Relaxed structures: amorphous Hf50Nb50 oxide

A learned potential made each cell by melting and quenching, and DFT then relaxed it at 0 K.

A cell of the glass, with its volume free (Hf16Nb16O72), relaxed in r2SCAN+rVV10:
104
Lattice="11.142 0 0 0 11.142 0 0 0 11.142" pbc="T T T"
O 8.131 2.561 0.029
O 3.013 1.346 0.182
O 6.516 5.045 0.198
Hf 10.182 2.433 0.329
Hf 3.204 7.825 0.266
O 1.784 10.368 0.496
O 9.375 6.862 1.089
O 10.999 8.996 1.095
O 1.06 2.652 1.43
O 4.255 6.53 1.372
Hf 0.297 6.959 1.361
O 4.173 3.57 1.49
O 10.842 0.269 1.564
O 7.072 8.002 1.563
O 7.591 0.219 1.661
Nb 5.78 9.878 1.709
O 5.053 0.468 1.851
Hf 1.738 0.689 1.932
Hf 5.55 5.113 1.93
O 4.231 8.941 1.892
O 2.044 7.691 2.026
O 9.816 3.479 2.076
O 0.906 5.24 2.176
O 6.532 3.284 2.631
O 7.333 5.626 2.76
O 8.84 9.408 2.809
Nb 0.448 3.682 3.013
Nb 8.556 7.267 2.958
Nb 10.867 9.678 2.952
Nb 5.201 1.989 3.182
O 10.672 7.794 3.248
O 3.184 1.282 3.289
O 1.446 10.256 3.259
Hf 3.559 7.312 3.38
Nb 8.391 4.043 3.464
O 6.387 9.836 3.495
O 8.73 1.785 3.645
Nb 8.071 11.116 3.579
O 0.773 1.701 3.736
O 4.557 5.585 3.727
O 9.45 5.675 3.652
O 6.353 1.038 4.181
O 10.083 10.939 4.286
O 1.912 3.813 4.38
O 4.315 3.004 4.526
O 10.313 3.559 4.549
O 7.603 7.693 4.515
O 4.678 8.415 4.734
O 2.47 6.57 4.796
Nb 2.42 1.962 4.968
Hf 10.231 1.651 5.143
O 7.661 3.845 5.115
O 7.92 10.172 5.31
Hf 3.429 4.944 5.413
Nb 6.323 8.833 5.403
O 3.677 0.752 5.969
O 0.896 1.325 6.197
O 5.21 5.173 6.346
O 8.611 1.266 6.365
O 2.956 3.105 6.621
O 6.456 7.372 6.771
Hf 6.862 4.183 6.925
O 8.577 5.563 7.044
O 6.32 10.037 6.999
Nb 8.31 10.783 7.226
O 5.744 2.521 7.359
O 2.98 5.741 7.436
O 8.843 8.774 7.368
Nb 4.075 1.729 7.483
O 10.662 2.858 7.899
Nb 8.04 7.191 7.865
O 4.421 8.469 7.911
O 10.145 11.136 7.888
Hf 4.764 6.53 7.998
Nb 0.345 1.279 8.245
O 0.173 5.751 8.202
O 2.314 1.385 8.514
O 8.006 3.478 8.562
O 6.29 5.301 8.633
O 4.454 0.257 8.741
Hf 9.773 4.638 8.663
Hf 5.558 9.675 8.939
O 7.455 11.079 8.924
Hf 1.859 5.842 9.136
O 6.806 7.982 9.292
O 0.932 10.199 9.309
O 8.825 6.437 9.509
O 4.449 3.412 9.675
O 3.727 6.618 9.811
Hf 2.712 10.994 9.938
Hf 6.607 3.629 10.025
O 0.417 1.371 10.194
O 1.922 4.236 10.295
O 3.931 9.418 10.335
O 9.39 9.195 10.397
O 6.01 1.668 10.497
O 10.307 4.059 10.452
O 9.413 0.579 10.677
O 1.329 7.102 10.725
Nb 10.868 10.359 10.828
Nb 7.472 0.654 10.881
Hf 8.089 7.815 10.938
Nb 3.259 3.189 11.041
O 6.481 9.953 10.982

A cell of the glass, with its volume free (Hf16Nb16O72), relaxed in r2SCAN+rVV10:
104
Lattice="11.6788 0 0 0 11.6788 0 0 0 11.6788" pbc="T T T"
Hf 8.313 2.978 0.017
O 6.181 3.556 0.083
Hf 2.974 6.098 0.143
O 1.442 4.86 0.44
O 8.253 4.809 0.725
O 3.093 8.085 0.778
O 5.183 6.177 0.943
Nb 5.143 8.205 0.907
O 7.13 11.205 0.892
O 9.763 1.701 1.008
Hf 2.516 10.051 1.07
O 0.965 2.183 1.197
O 3.61 3.245 1.157
O 4.627 10.093 1.225
Nb 6.543 4.938 1.554
O 0.674 9.721 1.838
O 7.552 2.346 1.861
Nb 1.885 3.811 1.932
O 6.73 8.692 1.867
O 2.941 5.604 2.358
Hf 6.246 10.711 2.607
O 7.355 6.101 2.784
O 2.415 11.193 2.767
O 5.628 3.993 2.906
O 4.61 7.724 2.921
O 10.443 11.554 2.891
O 4.936 0.541 2.971
Hf 9.089 1.426 3.001
O 0.633 4.261 3.283
Nb 0.398 10.872 3.298
O 7.479 0.327 3.507
Hf 6.204 2.174 3.499
O 2.427 2.63 3.556
Hf 6.535 7.597 3.721
Nb 3.555 6.405 4.005
Hf 3.249 0.788 4.149
O 10.492 2.483 4.056
O 7.941 2.744 4.32
O 0.962 0.822 4.38
O 6.451 9.609 4.351
Nb 0.639 2.818 4.591
O 2.224 7.596 4.6
O 0.159 9.657 4.705
O 4.72 2.183 4.904
O 3.05 4.963 5.021
O 5.302 6.554 5.012
O 7.659 7.51 5.394
O 9.4 0.936 5.673
O 3.519 11.378 5.744
Hf 9.171 3.046 5.847
O 11.093 4.098 5.798
Nb 0.877 8.262 5.783
O 11.071 7.198 6.066
O 1.697 2.777 6.186
Hf 3.818 3.477 6.169
O 8.238 4.921 6.174
Hf 7.201 9.361 6.235
Nb 6.84 5.994 6.632
O 5.354 4.665 6.68
O 8.976 10.055 6.67
O 7.391 2.515 6.999
Hf 11.542 5.496 7.134
O 1.667 9.238 7.09
Nb 9.594 0.043 7.297
O 5.663 10.184 7.258
O 3.737 1.833 7.431
O 1.51 6.759 7.398
O 6.778 7.919 7.579
O 10.099 2.304 7.67
Hf 4.022 11.505 7.659
O 3.133 4.215 7.98
O 11.162 11.292 8.29
O 8.244 0.44 8.418
Hf 1.987 2.49 8.444
O 0.557 4.036 8.396
O 10.061 5.208 8.402
O 4.152 7.112 8.387
O 6.7 5.682 8.472
O 2.121 0.295 8.562
Nb 6.951 2.048 8.685
Nb 2.362 7.977 8.655
Hf 4.775 5.079 8.76
O 3.617 9.609 8.784
O 5.603 0.616 8.905
Hf 5.467 8.748 8.864
Nb 10.409 3.474 9.099
O 5.506 3.213 9.318
O 8.4 3.225 9.521
O 0.983 9.208 9.552
O 0.233 1.99 9.741
Nb 0.853 11.023 9.668
O 6.486 10.033 10.04
O 2.885 2.544 10.189
O 2.148 6.972 10.189
O 4.045 4.933 10.637
O 7.473 1.318 10.655
O 5.267 7.939 10.77
Nb 6.286 11.609 10.977
O 10.358 3.381 11.056
O 11.292 11.588 11.136
Nb 4.418 2.835 11.199
O 2.155 11.074 11.171
O 4.783 0.989 11.515
Nb 11.367 1.709 11.617

A cell of the glass, with its volume free (Hf16Nb16O72), relaxed in r2SCAN+rVV10:
104
Lattice="11.0041 0 0 0 11.0041 0 0 0 11.0041" pbc="T T T"
O 3.33 9.558 0.136
Nb 5.465 9.635 0.143
O 6.986 10.931 0.194
O 2.238 2.263 0.422
O 4.981 7.752 0.467
Nb 2.548 0.466 0.63
O 2.902 5.442 0.742
O 4.545 0.68 0.816
O 6.984 2.388 0.821
O 0.989 7.902 0.778
Hf 2.991 7.384 0.869
O 9.414 1.646 1.042
O 0.746 10.62 0.996
Hf 9.875 5.262 1.059
O 5.994 5.281 1.211
Nb 10.603 9.215 1.299
O 7.296 7.809 1.613
Nb 7.938 0.67 1.671
O 8.962 10.072 1.844
O 8.422 4.274 2.068
O 9.832 7.024 2.14
Nb 6.62 3.827 2.157
O 5.63 9.873 2.227
O 2.8 10.979 2.476
O 5 2.661 2.66
O 0.106 4.572 2.676
O 2.986 7.926 2.822
Hf 4.718 0.641 3.214
O 6.964 1.039 3.158
Nb 6.733 8.553 3.17
O 0.162 8.896 3.174
O 3.701 5.369 3.658
O 5.651 7.263 3.757
Hf 2.011 9.538 3.775
Nb 9.782 7.388 4.016
O 8.564 8.894 4.025
O 3.217 1.809 4.148
O 6.392 4.219 4.059
Hf 4.223 3.626 4.292
O 4.041 9.876 4.424
Nb 0.209 4.248 4.486
O 8.38 6.329 4.545
Hf 3.767 7.074 4.57
O 0.107 2.245 4.702
O 9.364 3.895 4.948
O 6.647 9.637 4.941
O 0.092 6.236 4.987
O 2.092 3.886 5.122
O 1.384 10.73 5.136
O 5.244 0.857 5.247
O 2.052 8.081 5.29
Hf 1.806 1.55 5.534
O 8.933 0.437 5.693
Hf 7.615 4.85 5.755
O 10.042 8.558 5.827
Nb 8.305 9.727 5.995
O 4.889 3.294 6.145
O 4.822 7.973 6.142
Nb 4.983 9.881 6.149
Hf 9.669 2.264 6.289
O 3.341 5.947 6.394
O 7.615 2.772 6.452
Hf 0.642 7.692 6.644
O 0.192 3.986 6.737
O 6.108 5.774 6.698
Nb 5.966 1.823 6.76
O 0.28 1.045 7.091
O 6.491 10.814 7.082
Hf 2.216 4.41 7.213
O 7.627 8.251 7.21
O 3.543 10.393 7.201
O 2.462 2.315 7.327
O 8.744 5.101 7.384
Nb 4.768 6.439 7.772
O 0.969 6.054 7.888
O 9.04 10.138 8.042
O 1.257 8.858 8.154
O 9.895 2.713 8.319
O 5.107 1.882 8.353
O 9.943 7.323 8.374
Hf 10.289 4.809 8.515
O 4.623 8.171 8.523
Nb 1.009 1.645 8.682
O 3.582 4.976 8.683
Nb 8.539 8.598 8.821
Hf 3.111 9.419 8.965
O 1.309 3.552 9.168
O 7.585 1.726 9.3
O 5.927 6.034 9.379
O 2.225 0.345 9.548
O 5.021 10.564 9.609
Hf 0.541 7.523 9.759
O 2.548 7.546 9.841
O 10.692 0.974 9.885
Nb 9.164 2.11 10.147
O 6.996 8.539 10.1
Hf 5.736 1.582 10.248
O 9.465 3.924 10.426
O 0.074 5.71 10.418
Hf 3.008 4.022 10.459
O 9.971 8.789 10.488
O 4.725 3.213 10.646
O 8.435 6.201 10.854
Nb 6.663 6.628 10.968

A cell of the glass, with its volume free (Hf16Nb16O72), relaxed in r2SCAN+rVV10:
104
Lattice="11.0839 0 0 0 11.0839 0 0 0 11.0839" pbc="T T T"
O 7.345 3.8 0.184
O 1.994 2.619 0.289
O 3.559 8.132 0.315
Hf 10.647 9.648 0.388
O 10.116 4.313 0.525
Hf 3.433 1.177 0.723
Nb 1.779 7.33 0.84
O 4.899 4.407 0.949
O 8.754 9.509 0.979
O 6.47 8.523 1.186
Hf 0.978 4.232 1.257
O 2.606 5.651 1.277
O 8.804 1.742 1.492
O 0.086 8.015 1.49
O 0.055 0.061 1.633
O 4.385 10.64 1.584
Hf 4.582 8.68 2.154
Nb 4.096 4.775 2.472
O 2.43 8.213 2.519
Nb 10.103 1.216 2.694
O 0.274 2.702 2.673
O 2.513 3.749 2.713
O 0.261 5.564 2.676
O 8.763 7.371 2.671
O 2.91 1.15 2.769
O 5.348 2.124 2.853
O 4.347 6.59 2.953
Hf 7.752 9.189 3.005
O 6.277 10.655 3.314
Nb 10.384 6.966 3.421
O 9.178 10.714 3.435
Nb 4.655 0.413 3.628
O 5.745 4.604 3.676
O 6.058 8.208 3.656
O 8.372 2.433 3.897
O 0.166 8.687 3.934
O 3.808 9.687 3.881
Hf 1.947 2.349 4.112
Nb 6.643 2.859 4.144
Nb 2.09 8.707 4.422
O 10.889 1.123 4.591
Hf 5.748 6.49 4.59
O 8.513 8.86 4.916
O 1.979 6.913 5.015
O 3.301 3.422 5.105
O 7.56 6.279 5.096
O 3.249 0.821 5.205
O 5.896 1.397 5.249
O 10.092 6.618 5.191
Hf 10.159 10.078 5.162
O 1.219 10.185 5.501
O 1.023 2.758 6.007
O 6.84 3.607 5.954
O 3.099 8.776 6.103
O 9.718 3.981 6.224
Nb 10.271 2.132 6.276
O 4.711 6.548 6.286
O 9.376 0.315 6.431
Hf 8.56 7.34 6.416
Nb 2.845 10.754 6.719
Nb 2.646 6.904 6.89
Hf 2.779 3.163 7.04
O 9.982 8.924 6.987
Nb 6.327 2.103 7.114
O 6.701 8.394 7.153
O 2.816 5.131 7.286
O 4.574 10.468 7.326
O 8.492 2.275 7.365
O 7.214 5.824 7.545
O 4.615 2.458 7.635
Nb 8.437 4.351 7.618
O 6.954 0.348 7.75
O 2.319 1.149 7.793
O 1.109 7.161 7.872
O 10.823 1.573 8.016
O 9.529 6.17 8.036
Hf 5.493 6.626 8.207
O 1.835 9.766 8.19
O 3.739 7.788 8.446
Nb 6.178 9.749 8.39
Hf 9.007 0.404 8.527
O 6.789 3.433 8.527
Hf 0.083 8.738 8.546
O 1.661 3.339 8.862
O 9.273 4.047 9.292
O 4.873 5.213 9.347
O 7.914 9.821 9.377
Nb 1.193 1.751 9.585
O 6.306 7.921 9.578
O 10.556 10.507 9.563
Hf 3.174 9.331 9.731
O 5.009 10.088 9.83
O 8.203 1.509 9.914
O 9.884 8.03 10.04
Hf 9.915 5.88 10.094
Hf 5.647 3.655 10.25
O 2.388 0.188 10.41
O 10.729 1.975 10.536
O 1.289 8.687 10.476
O 4.769 1.972 10.656
Nb 7.719 8.26 10.836
O 0.733 5.985 10.86
Nb 8.903 2.841 11.024
O 8.177 6.474 10.953

A cell of the glass, with its volume free (Hf16Nb16O72), relaxed in r2SCAN+rVV10:
104
Lattice="11.0905 0 0 0 11.0905 0 0 0 11.0905" pbc="T T T"
Nb 3.942 3.816 0.032
Nb 7.749 6.674 0.076
O 2.046 10.857 0.168
O 10.981 5.244 0.28
Nb 8.973 0.684 0.374
O 10.725 1.437 0.385
Hf 1.564 1.574 0.711
O 5.595 9.121 0.725
O 8.538 2.797 0.847
O 5.733 3.299 0.873
O 2.083 6.927 0.925
O 7.206 0.408 1.047
O 0.151 8.76 1.189
Hf 4.132 10.668 1.164
O 6.364 6.212 1.392
O 8.1 8.085 1.432
Nb 1.256 5.182 1.494
O 2.181 3.44 1.623
O 4.077 5.222 1.618
Hf 4.52 7.326 1.648
O 3.486 1.377 1.742
O 3.154 9.055 1.702
O 8.711 5.589 2.01
O 9.394 10.841 2.207
Nb 9.182 3.778 2.314
Hf 7.272 9.94 2.374
O 10.976 4.025 2.549
Nb 1.594 8.148 2.562
O 1.1 1.215 2.725
Hf 5.653 4.371 2.662
O 5.349 10.738 2.833
O 0.863 6.44 2.968
O 5.98 8.231 3.06
Nb 7.677 6.995 3.186
O 7.491 3.63 3.338
O 3.372 7.371 3.417
Nb 2.818 2.205 3.47
Hf 10.711 0.133 3.622
O 4.266 3.353 3.582
O 0.919 9.555 3.579
O 9.463 2.062 3.821
O 8.489 8.617 3.762
O 6.025 5.929 3.867
O 7.456 10.837 4.217
O 3.42 0.738 4.445
O 8.665 6.077 4.534
O 1.738 3.118 4.717
Hf 4.884 7.61 4.811
Hf 5.487 0.088 4.872
O 6.126 1.991 4.858
Nb 7.897 2.425 4.952
O 4.204 9.444 5.39
O 10.016 10.45 5.355
O 6.83 7.778 5.579
Hf 8.224 9.447 5.738
O 1.065 0.744 5.756
O 8.198 4.023 5.93
O 4.244 6.064 5.851
Hf 2.787 10.745 6.225
Nb 1.014 2.689 6.445
O 10.738 3.923 6.431
Nb 8.166 6.279 6.363
O 6.63 10.489 6.47
O 9.136 7.792 6.649
O 4.464 0.705 6.75
O 8.28 1.636 6.692
O 4.852 3.356 7.012
O 1.455 9.603 7.212
Nb 4.858 5.159 7.34
Hf 10.841 10.794 7.279
O 6.573 5.932 7.417
O 10.683 1.704 7.577
O 2.315 3.123 7.617
Nb 9.243 3.235 7.619
O 8.927 10.283 7.653
O 9.246 5.449 7.837
Hf 7.265 0.303 8.172
O 2.516 0.555 8.166
Hf 4.044 1.996 8.282
O 7.598 3.512 8.42
O 3.554 5.824 8.415
O 3.61 8.563 8.797
O 0.786 5.958 8.862
O 6.537 9.777 9.02
O 5.867 1.574 9.142
O 10.227 3.57 9.272
Hf 2.241 10.067 9.348
O 0.11 10.382 9.33
Nb 10.293 5.435 9.477
O 5.054 4.026 9.639
O 8.314 1.363 9.743
Hf 2.539 6.776 9.806
O 6.696 7.396 9.91
O 1.235 8.313 9.883
Nb 5.224 8.838 9.882
Hf 7.037 3.03 10.249
O 9.588 7.267 10.216
O 4.231 10.525 10.204
O 3.077 2.284 10.349
O 8.074 4.953 10.491
Nb 10.598 8.901 10.585
O 2.456 4.92 10.713
O 4.311 7.189 10.75
O 9.086 10.039 10.729

A cell of the glass, with its volume free (Hf16Nb16O72), relaxed in r2SCAN+rVV10:
104
Lattice="10.8964 0 0 0 10.8964 0 0 0 10.8964" pbc="T T T"
O 3.655 7.833 0.033
O 1.705 2.225 0.061
O 3.721 4.267 0.122
Hf 5.821 1.645 0.155
Nb 7.482 9.612 0.427
O 0.916 6.448 0.488
Nb 2.683 0.929 0.882
O 6.04 8.636 0.884
O 2.072 10.061 0.893
O 9.149 3.888 0.963
O 5.565 5.856 1.135
O 6.211 3.415 1.17
O 9.105 6.459 1.328
O 6.715 0.374 1.602
O 4.207 1.957 1.564
Hf 7.453 5.078 1.67
O 1.091 4.425 1.799
Hf 4.61 7.569 1.918
O 8.58 9.198 1.936
O 3.236 5.831 1.967
Hf 4.447 4.079 2.123
O 2.675 8.082 2.404
Nb 10.235 3.872 2.534
Nb 1.514 6.463 2.526
O 10.591 2.085 2.63
O 0.279 8.138 2.602
O 2.021 0.828 2.779
Hf 1.57 9.695 2.93
Hf 9.224 7.696 3.095
O 5.111 9.404 3.136
O 8.511 4.318 3.28
O 7.51 6.644 3.297
O 5.955 4.663 3.436
Nb 6.351 0.127 3.538
O 10.669 5.845 3.46
O 3.475 4.208 3.864
O 6.121 1.89 3.997
O 4.574 7.013 3.984
O 0.097 10.517 4.142
Hf 0.66 1.605 4.369
O 2.09 6.305 4.384
O 7.877 10.61 4.482
O 10.752 3.532 4.689
Nb 7.263 5.227 4.747
O 2.411 9.204 4.768
O 9.354 8.478 4.928
Hf 4.467 8.934 5.035
O 5.136 0.014 5.132
O 2.466 2.093 5.129
Nb 3.976 5.452 5.141
O 7.508 3.516 5.426
Hf 0.568 5.34 5.41
O 9.819 1.308 5.544
O 8.965 5.806 5.622
Nb 9.583 10.215 5.57
O 5.843 5.801 5.94
Hf 5.803 1.845 6.065
O 4.638 3.566 6.108
O 6.115 8.466 6.072
O 2.418 4.739 6.255
O 3.706 7.28 6.42
Hf 9.2 3.053 6.494
O 0.385 6.971 6.553
Hf 1.868 8.408 6.61
O 0.325 9.763 6.698
Nb 2.875 2.836 6.8
O 0.997 2.007 7.044
O 7.535 1.941 7.116
O 10.624 4.539 7.125
O 3.507 9.813 7.087
O 4.097 1.494 7.404
O 8.939 10.307 7.397
O 6.122 0.1 7.543
Nb 5.797 7.305 7.478
Nb 9.409 6.149 7.556
O 7.585 6.895 7.747
O 8.351 4.412 7.922
O 9.641 2.096 8.431
Nb 4.59 10.5 8.444
O 9.87 7.802 8.475
O 1.714 8.718 8.624
Hf 7.852 0.652 8.671
O 2.293 3.307 8.724
O 5.051 5.816 8.655
O 5.221 8.682 8.688
Hf 10.547 9.708 8.736
Nb 0.722 2.11 8.905
O 0.864 0.327 9.319
O 2.158 6.065 9.323
O 5.448 3.021 9.465
O 9.759 5.67 9.531
Hf 8.856 3.689 9.775
O 0.017 3.608 9.979
O 9.002 10.404 9.97
O 6.415 10.781 9.989
Nb 5.433 4.739 10.082
O 4.007 0.539 10.207
O 7.701 2.073 10.18
Nb 2.008 7.69 10.204
O 7.326 5.011 10.4
O 8.056 8.017 10.35
Hf 1.75 4.512 10.6
Nb 9.697 7.224 10.576
O 0.101 8.63 10.561
